Relaxed crystal structures

LaGe2 (P-3m1), relaxed in PBEsol:
{"group": "P-3m1", "cell": {"a": 4.361, "c": 4.223}, "sites": [["La", "1a", 0, 0, 0], ["Ge", "2d", "1/3", "2/3", 0.4565]]}
